Relaxed structures from a DFT study of the asymmetric 48.9° grain boundary (1 -4 0)/(-10 -2 7) (Σ51) in L12 Al3Li

They can include metastable forms and reference structures, such as a clean host or a free molecule. Learned potentials proposed many of the starting structures, and made any amorphous part.

A form of the boundary (276 Al and 92 Li atoms), relaxed in r2SCAN:
368
Lattice="12.0028 0 0.002 0 16.4963 -0.0027 1.1562 -1.2419 30.6965" pbc="T T T"
Al 6.001 0 0
Al 0 8.248 0
Al 7.993 8.236 -0.002
Al 4.015 8.256 0.001
Al 1.998 16.486 0.002
Li 3.983 1.934 0.475
Li 8.019 1.942 0.485
Li 12.001 1.94 0.485
Al 2.007 10.183 0.486
Al 6 10.182 0.476
Al 9.988 10.181 0.474
Al 1.998 3.873 0.973
Al 5.998 3.868 0.95
Al 10.014 3.876 0.968
Al 4.009 12.119 0.974
Al 7.994 12.123 0.963
Al 11.997 12.122 0.966
Li 12.007 5.818 1.448
Li 3.993 5.837 1.466
Li 8.01 5.823 1.458
Al 2.002 14.072 1.464
Al 6.001 14.074 1.458
Al 9.992 14.082 1.46
Al 9.998 7.752 1.929
Al 4.003 16.008 1.929
Al 8.002 16.022 1.939
Al 2.014 7.772 1.951
Al 5.998 7.767 1.952
Al 11.984 16.014 1.961
Al 5.998 1.445 2.408
Al 1.981 1.455 2.45
Li 7.976 9.694 2.439
Li 11.988 9.679 2.398
Al 10.015 1.476 2.48
Li 4.021 9.702 2.46
Al 3.983 3.379 2.911
Al 8.009 3.386 2.893
Al 12.018 3.384 2.918
Al 2.026 11.614 2.894
Al 6.008 11.626 2.916
Al 9.969 11.635 2.906
Al 5.99 5.321 3.341
Li 11.984 13.563 3.327
Al 2.009 5.343 3.396
Al 10.033 5.318 3.395
Li 4.027 13.586 3.374
Li 7.994 13.591 3.364
Al 3.946 7.298 3.936
Al 8.023 7.27 3.897
Al 12.027 7.275 3.864
Al 2.01 15.534 3.897
Al 6.006 15.529 3.903
Al 9.939 15.548 3.936
Li 3.943 0.948 4.352
Li 8.031 0.995 4.394
Al 2.054 9.248 4.408
Al 9.947 9.214 4.358
Li 11.991 1.01 4.457
Al 5.997 9.245 4.453
Al 12.003 11.129 4.738
Al 5.995 2.889 4.756
Al 2.009 2.866 4.926
Al 10.031 2.93 4.942
Al 8.015 11.118 4.903
Al 4.013 11.17 4.929
Li 12.097 4.833 5.244
Li 8.033 4.863 5.223
Al 2.036 13.114 5.224
Li 3.903 4.873 5.317
Al 6.081 13.124 5.271
Al 9.912 13.116 5.309
Al 5.972 6.77 5.605
Al 11.977 15.009 5.622
Al 10.094 6.776 5.75
Al 3.997 15.002 5.832
Al 1.988 6.846 5.946
Al 7.98 15.104 5.886
Al 5.914 0.578 6.149
Al 11.976 8.789 6.166
Al 1.962 0.367 6.488
Li 7.93 8.539 6.558
Li 4.107 8.729 6.747
Al 10.066 10.693 6.749
Li 10.056 0.56 6.837
Al 4.042 2.501 6.755
Al 7.998 2.594 6.805
Al 2.019 10.826 6.802
Al 6.021 10.837 6.893
Al 12.005 2.589 6.961
Al 6 4.367 6.976
Al 11.983 12.668 7.012
Al 1.886 4.475 7.411
Li 7.994 12.722 7.362
Al 11.093 5.219 7.696
Al 5.174 13.433 7.736
Li 2.395 13.682 8.025
Li 8.278 5.339 8.146
Al 7.467 0.222 8.184
Al 5.918 6.936 8.169
Al 12.098 15.219 8.179
Al 1.458 8.499 8.281
Li 4.496 -0.115 8.486
Al 2.288 1.993 8.648
Al 3.262 6.564 8.629
Li 10.548 8.129 8.631
Al 8.413 10.213 8.731
Li 9.389 14.851 8.669
Al 9.93 3.083 8.814
Al 3.948 11.329 8.783
Al 5.878 9.501 9.333
Li 11.828 1.229 9.435
Al 5.206 4.658 9.403
Al 7.225 2.756 9.505
Li 1.225 11.035 9.536
Al 11.208 12.933 9.48
Al 0.679 6.176 9.571
Al 6.733 14.422 9.583
Al 7.956 7.667 9.791
Al 1.96 15.934 9.887
Li 2.581 4.266 10.142
Al 8.6 12.493 10.128
Al 9.234 0.799 10.175
Al 3.291 9.046 10.201
Al 9.988 5.669 10.259
Li 3.979 13.927 10.303
Al 4.537 2.253 10.43
Al 10.551 10.518 10.533
Al 11.907 3.733 10.82
Li 5.246 7.135 10.761
Al 5.921 11.965 10.764
Al 11.258 15.394 10.753
Li 6.558 0.379 10.897
Al 0.572 8.632 10.916
Al 7.28 5.191 11.08
Al 1.272 13.481 11.158
Al 1.885 1.816 11.325
Li 7.885 10.048 11.363
Al 2.595 6.676 11.496
Al 8.603 14.911 11.533
Li 9.227 3.25 11.567
Al 3.246 11.508 11.567
Al 3.928 -0.122 11.741
Al 9.939 8.095 11.746
Al 4.585 4.701 12.026
Al 5.243 9.574 12.139
Li 10.571 12.968 12.084
Al 11.228 1.331 12.162
Al 5.922 14.428 12.246
Li 11.928 6.187 12.269
Al 6.575 2.777 12.404
Al 0.59 11.031 12.419
Al 7.274 7.614 12.559
Li 1.255 15.896 12.624
Al 1.893 4.248 12.803
Al 7.892 12.48 12.781
Al 8.558 0.842 12.904
Li 2.572 9.096 12.925
Al 9.26 5.683 13.042
Al 3.259 13.937 13.069
Li 3.898 2.289 13.228
Al 9.922 10.529 13.242
Al 4.585 7.15 13.447
Al 10.578 15.4 13.469
Al 11.235 3.755 13.558
Li 5.248 12.006 13.554
Al 5.912 0.357 13.701
Al 11.923 8.601 13.715
Li 6.598 5.212 13.884
Al 0.598 13.453 13.888
Al 1.229 1.812 14.073
Al 7.248 10.047 14.063
Al 1.91 6.664 14.234
Li 7.898 14.898 14.239
Al 8.574 3.265 14.36
Al 2.595 11.508 14.361
Al 3.25 -0.139 14.509
Li 9.25 8.099 14.507
Al 3.909 4.723 14.722
Al 9.908 12.955 14.731
Li 10.569 1.332 14.886
Al 4.585 9.573 14.878
Al 11.246 6.171 15.013
Al 5.248 14.416 15.028
Al 5.919 2.783 15.149
Li 11.935 11.018 15.169
Al 6.582 7.625 15.348
Al 0.581 15.873 15.345
Li 1.23 4.231 15.527
Al 7.245 12.466 15.547
Al 7.916 0.833 15.668
Al 1.918 9.078 15.683
Al 8.579 5.676 15.818
Li 2.595 13.917 15.81
Al 3.257 2.295 15.965
Al 9.255 10.526 15.974
Li 3.914 7.15 16.189
Al 9.914 15.388 16.187
Al 10.569 3.742 16.335
Al 4.59 11.984 16.336
Li 5.266 0.351 16.457
Al 11.254 8.585 16.462
Al 5.916 5.202 16.633
Al 11.935 13.437 16.623
Al 12.567 1.796 16.808
Li 6.566 10.037 16.812
Al 1.241 6.648 16.981
Al 7.252 14.892 16.995
Li 7.916 3.244 17.142
Al 1.929 11.495 17.138
Al 2.587 -0.151 17.227
Al 8.579 8.099 17.249
Al 3.242 4.72 17.454
Li 9.266 12.961 17.468
Al 9.906 1.312 17.627
Al 3.904 9.566 17.654
Li 10.592 6.154 17.771
Al 4.606 14.407 17.792
Al 5.273 2.769 17.915
Al 11.272 11.001 17.893
Li 11.909 -0.646 18.072
Al 5.89 7.635 18.137
Al 12.574 4.219 18.277
Al 6.59 12.473 18.292
Al 7.242 0.822 18.45
Li 1.236 9.062 18.427
Al 1.936 13.918 18.534
Li 2.594 2.281 18.612
Al 7.921 5.675 18.557
Al 8.579 10.548 18.67
Al 3.225 7.155 18.95
Al 9.236 15.371 18.956
Al 9.918 3.741 19.129
Li 3.937 12 19.129
Al 4.561 0.339 19.163
Al 10.569 8.573 19.2
Li 5.279 5.201 19.333
Al 11.279 13.433 19.371
Al 11.892 1.768 19.538
Al 5.884 10.058 19.616
Al 12.592 6.617 19.78
Li 6.606 14.87 19.799
Al 1.906 -0.144 19.943
Al 7.243 3.285 19.932
Li 7.919 8.115 19.936
Al 1.257 11.516 19.876
Al 2.614 4.731 20.163
Al 8.628 12.996 20.266
Li 9.185 1.322 20.393
Al 3.176 9.581 20.437
Al 9.873 6.203 20.495
Al 3.93 14.45 20.521
Al 4.564 2.756 20.568
Li 10.583 10.984 20.554
Al 11.204 -0.685 20.809
Al 5.208 7.582 20.905
Al 6.432 0.828 21.113
Al 12.485 9.074 21.125
Al 1.956 2.316 21.216
Li 11.939 4.214 21.16
Al 5.939 12.493 21.191
Al 7.958 10.592 21.293
Li 1.336 14.021 21.261
Al 7.286 5.748 21.363
Al 9.216 3.921 21.913
Al 3.234 12.166 21.882
Li 3.775 0.398 22.027
Al 4.751 5.036 21.965
Al 10.876 13.256 22.048
Li 2.616 7.121 22.065
Al 9.902 8.685 22.067
Li 8.668 15.364 22.21
Al 11.706 6.75 22.415
Al 1.067 0.031 22.517
Al 7.247 8.313 22.527
Li 4.886 9.91 22.55
Al 5.697 15.027 22.512
Li 10.769 1.568 22.671
Al 7.99 1.816 22.961
Al 2.071 10.031 23
Li 5.17 2.527 23.334
Al 11.279 10.774 23.285
Al 1.181 2.581 23.684
Al 7.164 10.883 23.72
Al 1.159 12.661 23.736
Al 7.143 4.412 23.803
Al 11.145 4.423 23.894
Al 3.098 4.556 23.947
Li 9.057 6.52 23.949
Al 5.166 12.655 23.891
Al 9.123 12.749 23.941
Li 3.108 14.689 23.859
Li 5.234 6.71 24.138
Al 11.202 14.882 24.208
Al 1.188 6.46 24.53
Al 7.25 14.671 24.547
Al 5.185 0.145 24.81
Al 11.176 8.403 24.75
Al 9.167 0.247 24.864
Al 3.071 8.473 24.946
Al 1.187 0.24 25.074
Al 7.193 8.48 25.091
Al 3.252 2.134 25.388
Al 7.084 2.125 25.426
Li 9.261 10.376 25.379
Al 11.128 2.135 25.472
Li 1.067 10.416 25.452
Li 5.131 10.387 25.473
Al 5.149 4.131 25.793
Al 9.151 4.079 25.767
Al 3.133 12.319 25.754
Al 11.155 12.383 25.77
Al 7.169 12.36 25.941
Al 1.162 4.121 25.958
Al 7.167 6.004 26.243
Li 1.174 14.239 26.239
Al 3.217 6.036 26.338
Al 11.11 6.001 26.288
Li 5.133 14.255 26.302
Li 9.221 14.301 26.344
Al 3.225 -0.299 26.76
Al 7.158 -0.279 26.793
Al 11.154 -0.285 26.799
Al 1.137 7.974 26.832
Al 5.141 7.979 26.799
Al 9.218 7.951 26.76
Li 5.17 1.658 27.332
Li 9.137 1.663 27.322
Al 3.131 9.931 27.301
Al 11.155 9.906 27.3
Li 1.181 1.686 27.369
Al 7.174 9.928 27.355
Al 3.195 3.614 27.79
Al 7.157 3.623 27.78
Al 11.138 3.635 27.802
Al 1.146 11.865 27.778
Al 5.156 11.863 27.803
Al 9.182 11.87 27.785
Li 9.143 5.547 28.236
Al 3.149 13.773 28.216
Al 11.183 13.795 28.246
Li 1.176 5.57 28.298
Li 5.188 5.555 28.257
Al 7.166 13.804 28.288
Al 1.18 -0.765 28.735
Al 7.166 7.482 28.744
Al 11.15 7.477 28.745
Al 5.162 -0.773 28.757
Al 9.162 -0.759 28.767
Al 3.166 7.498 28.767
Al 3.172 1.168 29.236
Al 7.163 1.176 29.238
Al 11.162 1.178 29.232
Li 1.158 9.432 29.248
Li 5.154 9.426 29.238
Li 9.171 9.412 29.23
Al 1.167 3.128 29.73
Al 5.17 3.126 29.733
Al 9.155 3.13 29.722
Al 3.15 11.373 29.728
Al 7.166 11.381 29.746
Al 11.166 11.376 29.723
Al 3.177 5.068 30.222
Al 7.164 5.067 30.22
Al 11.158 5.066 30.21
Li 1.163 13.31 30.211
Li 5.145 13.307 30.211
Li 9.181 13.315 30.221
Al 11.167 -1.237 30.694

A form of the boundary (276 Al and 92 Li atoms), relaxed in r2SCAN:
368
Lattice="12.0028 0 -0.0101 0 16.4963 0.0113 1.0694 -1.0869 30.7208" pbc="T T T"
Al 6.001 0 0
Al 9.988 0.027 -0.006
Al 4.018 8.254 0.002
Al 7.959 8.264 0
Al 1.989 16.49 0.008
Li 3.977 1.936 0.488
Li 8.02 1.941 0.487
Li 12.002 1.945 0.495
Al 2.007 10.176 0.482
Al 5.999 10.183 0.472
Al 9.986 10.181 0.468
Al 1.997 3.882 0.987
Al 5.993 3.87 0.958
Al 10.013 3.884 0.974
Al 4.005 12.114 0.963
Al 7.993 12.12 0.954
Al 11.996 12.114 0.951
Al 6.002 14.068 1.442
Li 3.993 5.837 1.468
Li 8.005 5.829 1.462
Li 12.008 5.823 1.454
Al 2.003 14.07 1.465
Al 9.992 14.078 1.451
Al 9.997 7.76 1.926
Al 4.005 16.007 1.936
Al 8.002 16.019 1.938
Al 2.016 7.773 1.954
Al 5.993 7.768 1.952
Al 11.983 16.011 1.962
Al 5.992 1.448 2.422
Li 7.975 9.696 2.434
Li 11.987 9.676 2.391
Al 1.975 1.455 2.481
Al 10.02 1.475 2.486
Li 4.019 9.7 2.46
Al 3.976 3.388 2.928
Al 8.003 3.387 2.894
Al 12.019 3.395 2.927
Al 2.025 11.599 2.883
Al 6.005 11.62 2.91
Al 9.966 11.631 2.895
Al 5.981 5.332 3.342
Li 11.988 13.539 3.297
Li 4.029 13.558 3.344
Al 2.011 5.346 3.408
Al 10.024 5.33 3.391
Li 7.989 13.579 3.356
Al 3.947 7.306 3.944
Al 8.011 7.284 3.898
Al 12.025 7.284 3.863
Al 2.017 15.512 3.893
Al 6.018 15.523 3.876
Al 9.929 15.537 3.917
Li 3.917 0.956 4.379
Li 8.033 0.998 4.409
Al 9.94 9.219 4.359
Al 2.046 9.253 4.407
Li 12.004 1.007 4.482
Al 5.99 9.25 4.45
Al 12 11.122 4.73
Al 5.986 2.901 4.78
Al 2.002 2.925 4.949
Al 10.031 2.948 4.917
Al 8.002 11.117 4.898
Al 3.999 11.177 4.929
Li 8.014 4.876 5.203
Al 2.025 13.101 5.213
Li 3.912 4.901 5.342
Li 12.083 4.871 5.251
Al 6.074 13.128 5.27
Al 9.923 13.101 5.291
Al 5.979 6.771 5.627
Al 11.975 14.944 5.582
Al 10.069 6.794 5.743
Al 4.042 14.952 5.762
Al 7.986 15.095 5.905
Al 1.986 6.881 5.959
Al 5.898 0.57 6.149
Al 11.963 8.791 6.168
Li 7.912 8.581 6.565
Li 1.903 0.304 6.661
Li 4.086 8.76 6.719
Li 10.064 0.554 6.775
Al 4.027 2.546 6.777
Al 8.03 2.628 6.772
Al 10.049 10.686 6.751
Al 2.004 10.855 6.811
Al 5.989 10.869 6.898
Al 11.966 2.69 7.012
Al 6.005 4.386 7.017
Al 11.964 12.647 7.023
Li 8 12.727 7.338
Al 1.881 4.561 7.442
Al 11.1 5.292 7.708
Al 5.141 13.481 7.732
Li 2.316 13.755 8.019
Li 8.283 5.488 8.073
Al 11.896 15.274 8.148
Al 7.416 0.29 8.214
Al 5.877 7.025 8.183
Al 1.424 8.576 8.299
Li 4.478 -0.025 8.536
Li 10.508 8.191 8.645
Al 2.268 2.118 8.687
Al 3.23 6.658 8.664
Al 8.377 10.276 8.739
Al 9.27 14.937 8.675
Al 9.905 3.173 8.828
Al 3.904 11.405 8.794
Li 11.818 1.32 9.436
Li 7.162 2.861 9.439
Al 5.137 4.757 9.433
Al 5.83 9.582 9.351
Li 1.176 11.123 9.537
Al 11.132 13.027 9.473
Al 0.639 6.262 9.599
Al 6.649 14.515 9.591
Al 7.908 7.746 9.807
Al 1.857 16.012 9.824
Al 8.541 12.582 10.111
Al 9.182 0.894 10.187
Li 2.528 4.369 10.179
Al 3.238 9.143 10.228
Al 9.917 5.724 10.258
Li 3.884 14.001 10.3
Al 4.471 2.36 10.496
Al 10.496 10.599 10.538
Al 11.864 3.812 10.827
Li 5.184 7.232 10.783
Al 5.872 12.062 10.773
Al 11.206 15.491 10.776
Al 6.477 0.498 10.888
Al 0.519 8.719 10.926
Al 7.208 5.307 11.123
Al 1.222 13.58 11.152
Al 1.843 1.895 11.347
Li 7.833 10.127 11.374
Al 2.533 6.775 11.529
Al 8.546 15.004 11.542
Li 9.183 3.362 11.597
Al 3.193 11.603 11.586
Al 3.859 -0.048 11.746
Al 9.885 8.173 11.756
Al 4.522 4.806 12.063
Li 10.527 13.06 12.077
Al 11.163 1.419 12.168
Al 5.189 9.663 12.158
Li 11.865 6.267 12.28
Al 5.864 14.521 12.255
Al 6.506 2.884 12.41
Al 0.539 11.124 12.425
Al 7.218 7.701 12.579
Li 1.205 15.98 12.625
Al 1.831 4.333 12.827
Al 7.841 12.575 12.778
Al 8.495 0.939 12.909
Li 2.512 9.191 12.945
Al 9.205 5.778 13.062
Al 3.215 14.022 13.086
Al 9.866 10.625 13.243
Li 3.838 2.383 13.265
Al 4.521 7.247 13.469
Al 10.521 15.496 13.472
Al 11.183 3.838 13.574
Li 5.201 12.087 13.568
Al 5.85 0.444 13.699
Al 11.867 8.696 13.72
Li 6.534 5.309 13.913
Al 0.548 13.55 13.893
Al 1.176 1.892 14.087
Al 7.193 10.136 14.072
Al 1.848 6.753 14.254
Li 7.837 14.99 14.251
Al 8.518 3.357 14.372
Al 2.535 11.601 14.371
Al 3.192 -0.057 14.528
Li 9.199 8.19 14.518
Al 9.848 13.052 14.732
Al 3.842 4.816 14.753
Li 10.515 1.422 14.9
Al 4.525 9.665 14.894
Al 11.191 6.254 15.027
Al 5.184 14.502 15.037
Al 5.865 2.866 15.168
Li 11.873 11.12 15.173
Al 12.525 -0.533 15.351
Al 6.523 7.715 15.361
Li 1.173 4.311 15.549
Al 7.182 12.564 15.554
Al 7.862 0.929 15.685
Al 1.855 9.176 15.695
Al 8.522 5.766 15.828
Li 2.531 14.008 15.822
Al 3.198 2.379 15.99
Al 9.205 10.614 15.97
Li 3.848 7.24 16.205
Al 9.854 15.487 16.195
Al 10.511 3.829 16.352
Al 4.528 12.073 16.35
Li 5.209 0.441 16.471
Al 11.198 8.678 16.469
Al 11.87 13.538 16.636
Al 5.853 5.295 16.65
Al 12.499 1.88 16.829
Li 6.512 10.122 16.809
Al 1.179 6.735 17.003
Al 7.197 14.986 17.024
Al 1.864 11.593 17.148
Li 7.845 3.344 17.155
Al 2.525 -0.066 17.25
Al 8.525 8.183 17.253
Al 3.18 4.805 17.479
Li 9.209 13.047 17.457
Al 9.832 1.409 17.636
Al 3.841 9.653 17.661
Li 10.535 6.24 17.778
Al 4.552 14.491 17.813
Al 5.205 2.855 17.945
Al 11.215 11.098 17.895
Li 11.841 -0.549 18.097
Al 5.829 7.729 18.143
Al 12.508 4.307 18.298
Al 6.54 12.547 18.312
Li 1.181 9.163 18.443
Al 7.182 0.909 18.467
Li 2.519 2.37 18.645
Al 7.857 5.768 18.564
Al 1.884 14.012 18.555
Al 8.524 10.624 18.66
Al 3.161 7.257 18.966
Al 9.187 15.479 18.976
Al 9.854 3.827 19.136
Li 3.863 12.068 19.126
Al 4.5 0.427 19.18
Al 10.513 8.656 19.193
Li 5.213 5.304 19.348
Al 11.203 13.536 19.375
Al 11.824 1.851 19.571
Al 5.839 10.124 19.6
Al 12.527 6.711 19.796
Al 6.569 14.932 19.835
Al 1.84 -0.06 19.946
Al 7.175 3.368 19.949
Li 7.863 8.199 19.94
Al 1.183 11.618 19.895
Al 2.55 4.831 20.185
Al 8.576 13.07 20.226
Li 9.162 1.43 20.422
Al 9.809 6.287 20.495
Al 3.129 9.707 20.465
Li 10.519 11.062 20.543
Al 3.864 14.536 20.536
Al 4.506 2.849 20.611
Al 11.189 -0.581 20.899
Al 5.138 7.684 20.915
Al 6.397 0.916 21.131
Al 12.407 9.169 21.124
Al 1.915 2.404 21.249
Li 11.87 4.308 21.186
Al 7.909 10.674 21.29
Li 5.884 12.569 21.284
Li 1.229 14.111 21.287
Al 7.217 5.849 21.371
Al 9.143 4.026 21.928
Al 3.141 12.258 21.895
Al 3.777 0.494 22.048
Al 4.669 5.155 21.983
Al 10.778 13.313 22.035
Li 2.539 7.24 22.077
Al 9.817 8.772 22.059
Li 8.568 15.456 22.187
Al 11.622 6.854 22.423
Al 7.17 8.405 22.539
Al 5.63 15.14 22.508
Al 1.151 0.156 22.575
Li 4.763 9.943 22.649
Li 10.73 1.675 22.704
Al 7.906 1.95 22.99
Al 1.946 10.139 23.014
Al 11.165 10.87 23.28
Li 5.047 2.703 23.385
Al 1.083 2.784 23.7
Al 7.042 11.045 23.706
Al 1.08 12.741 23.71
Al 7.057 4.562 23.825
Al 11.043 4.575 23.911
Al 9.019 12.885 23.945
Li 2.982 14.877 23.948
Al 2.997 4.745 23.972
Li 8.96 6.67 24.004
Al 5.016 12.802 23.951
Li 11.144 15.126 24.062
Li 5.134 6.85 24.157
Al 1.084 6.64 24.554
Al 7.148 14.86 24.573
Al 5.061 0.335 24.817
Al 11.061 8.55 24.764
Al 9.005 0.479 24.961
Al 2.978 8.637 24.98
Al 1.071 0.487 25.14
Al 7.067 8.659 25.095
Al 3.124 2.329 25.431
Li 9.134 10.529 25.38
Al 6.972 2.303 25.453
Al 11.021 2.329 25.509
Li 0.963 10.56 25.471
Li 5.032 10.555 25.519
Al 5.044 4.314 25.824
Al 9.047 4.253 25.793
Al 3.016 12.482 25.806
Al 11.045 12.506 25.773
Al 7.06 12.53 25.942
Al 1.046 4.309 25.993
Li 1.042 14.424 26.24
Al 7.056 6.181 26.272
Al 11 6.178 26.315
Li 5.014 14.433 26.314
Li 9.129 14.474 26.343
Al 3.107 6.212 26.363
Al 3.117 -0.107 26.805
Al 7.029 -0.092 26.846
Al 11.029 -0.081 26.83
Al 5.035 8.147 26.824
Al 9.099 8.125 26.778
Al 1.022 8.146 26.859
Al 3.022 10.101 27.331
Al 11.036 10.084 27.314
Li 1.058 1.891 27.425
Li 5.057 1.852 27.367
Li 9.018 1.872 27.378
Al 7.065 10.099 27.38
Al 3.081 3.799 27.827
Al 7.041 3.811 27.813
Al 11.022 3.831 27.84
Al 1.027 12.036 27.795
Al 5.044 12.043 27.828
Al 9.07 12.042 27.794
Al 3.026 13.956 28.236
Al 11.071 13.976 28.241
Li 5.072 5.735 28.288
Li 9.027 5.731 28.263
Li 1.059 5.755 28.331
Al 7.054 13.983 28.301
Al 1.064 -0.58 28.761
Al 5.045 -0.589 28.784
Al 9.042 -0.577 28.786
Al 3.049 7.671 28.796
Al 7.053 7.662 28.77
Al 11.03 7.658 28.769
Al 3.054 1.353 29.272
Al 7.044 1.363 29.281
Al 11.043 1.361 29.258
Li 1.038 9.608 29.268
Li 5.042 9.602 29.26
Li 9.053 9.593 29.254
Al 3.034 11.547 29.749
Al 11.05 11.549 29.736
Al 1.051 3.317 29.771
Al 5.053 3.31 29.769
Al 9.042 3.317 29.759
Al 7.053 11.561 29.764
Al 11.039 5.254 30.24
Li 5.026 13.49 30.236
Li 9.07 13.495 30.235
Li 13.047 13.486 30.217
Al 3.06 5.25 30.254
Al 7.047 5.248 30.251
Al 1.069 7.161 30.721
